Relaxed structures from a DFT study of interstitial H at the (112)[1-10] symmetric tilt grain boundary in θ-CuAl2

They can include metastable forms and reference structures, such as a clean host or a free molecule. Learned potentials proposed many of the starting structures, and made any amorphous part.

A bicrystal and its third vector (Al92Cu46H), relaxed in r2SCAN:
139
Lattice="8.4873 4.8752 -0.0015 0 9.7504 -0.0073 0.0061 -0.0181 24.1931" pbc="T T T"
Cu 2.206 10.493 0.026
Al 5.263 6.215 0.239
Cu 5.402 8.657 0.213
Al 5.38 11.349 0.301
Al 1.02 3.465 0.85
Al 1.049 8.436 1.068
Cu 7.336 7.245 1.55
Cu 3.238 2.312 1.649
Cu 3.238 7.181 1.643
Cu 7.445 12.093 1.56
Al 6.688 4.678 1.799
Al 3.842 9.617 1.832
Al 6.834 9.655 1.844
Al 3.945 4.649 1.854
Al 1.087 1.117 2.411
Al 1.132 5.881 2.398
Al 5.32 7.295 3.088
Al 5.35 12.13 3.074
Cu 7.454 6.045 3.747
Al 2.426 3.537 3.832
Cu 3.23 6.001 3.818
Al 2.445 8.408 3.831
Al 8.255 8.434 3.794
Cu 3.223 10.897 3.835
Cu 7.493 10.933 3.795
Al 8.259 13.333 3.774
Al 5.357 4.737 4.471
Al 5.347 9.621 4.469
Al 1.097 1.243 5.221
Al 1.117 6.084 5.228
Al 6.662 7.307 5.828
Al 4.03 2.398 5.879
Cu 3.236 4.81 5.923
Cu 7.488 4.847 5.854
Al 3.973 7.251 5.909
Cu 3.215 9.696 5.915
Cu 7.466 9.719 5.869
Al 6.721 12.163 5.878
Al 1.103 3.586 6.539
Al 1.105 8.413 6.521
Al 5.357 4.898 7.305
Al 5.356 9.783 7.309
Al 8.083 6.152 7.882
Al 8.271 10.995 7.943
Cu 3.209 3.617 8.031
Al 2.464 6.052 8.023
Cu 3.23 8.475 8.015
Cu 7.495 8.527 7.965
Al 2.626 10.962 7.962
Cu 7.485 13.382 7.969
H 1.084 0.929 8.563
Al 5.353 7.241 8.645
Al 5.367 12.137 8.655
Al 1.105 8.388 9.307
Al 1.086 3.764 9.414
Al 6.764 4.935 9.905
Al 6.733 9.856 9.865
Al 3.899 4.766 10.142
Al 3.894 9.678 10.074
Cu 3.193 2.354 10.159
Cu 3.231 7.223 10.171
Cu 7.434 7.355 10.177
Cu 7.413 12.239 10.276
Al 1.064 6.114 10.936
Al 1.153 1.449 11.227
Al 5.388 6.613 11.434
Al 5.24 11.571 11.418
Al 8.415 8.739 11.942
Al 0.251 8.784 11.856
Cu 5.905 9.098 12.002
Cu 6.305 4.104 12.152
Al 3.13 3.273 12.422
Cu 3.143 5.945 12.36
Al 3.23 8.384 12.352
Al 7.447 11.132 12.972
Al 7.428 6.148 13.265
Cu 1.148 7.358 13.638
Cu 1.045 2.512 13.673
Cu 5.25 7.415 13.752
Cu 5.252 12.281 13.763
Al 1.641 4.951 13.94
Al 1.803 9.917 13.923
Al 4.672 4.973 13.969
Al 4.539 9.948 13.979
Al 7.351 8.728 14.533
Al 7.412 13.457 14.532
Al 3.149 2.465 15.2
Al 3.165 7.294 15.193
Al 0.239 1.262 15.901
Cu 1.007 3.665 15.907
Al 0.244 6.16 15.905
Cu 1.043 8.543 15.861
Cu 5.258 8.585 15.937
Al 6.072 11.053 15.949
Cu 5.275 3.691 15.959
Al 6.055 6.188 15.958
Al 3.144 4.98 16.587
Al 3.14 9.853 16.583
Al 7.399 13.361 17.347
Al 7.379 8.494 17.354
Al 1.789 2.427 17.99
Cu 1.024 4.869 17.985
Cu 5.267 4.895 18.029
Al 1.786 7.306 17.981
Al 4.494 7.338 18.023
Cu 1.02 9.741 17.966
Cu 5.266 9.778 18.032
Al 4.496 12.21 18.027
Al 7.395 6.142 18.647
Al 7.394 11.014 18.654
Al 3.144 4.809 19.419
Al 3.139 9.683 19.407
Al 0.218 3.57 20.047
Cu 1.015 1.189 20.07
Al 6.052 3.637 20.107
Cu 1.017 6.07 20.068
Cu 5.269 6.104 20.111
Al 0.228 8.454 20.051
Al 6.042 8.521 20.12
Cu 5.268 10.968 20.126
Al 3.138 2.455 20.745
Al 3.144 7.344 20.741
Al 7.396 5.897 21.436
Al 7.409 10.889 21.456
Al 1.738 4.708 21.966
Al 1.767 9.616 21.979
Al 4.562 4.892 22.144
Cu 5.294 7.319 22.247
Al 4.621 9.802 22.229
Cu 5.291 12.228 22.241
Cu 1.086 2.306 22.344
Cu 1.088 7.212 22.295
Al 7.452 8.444 22.864
Al 7.368 13.197 23.155
Al 3.254 3.006 23.511
Al 3.154 7.941 23.518
Al 8.271 5.818 23.972
Al 8.486 10.696 23.996
Cu 2.518 5.477 24.118
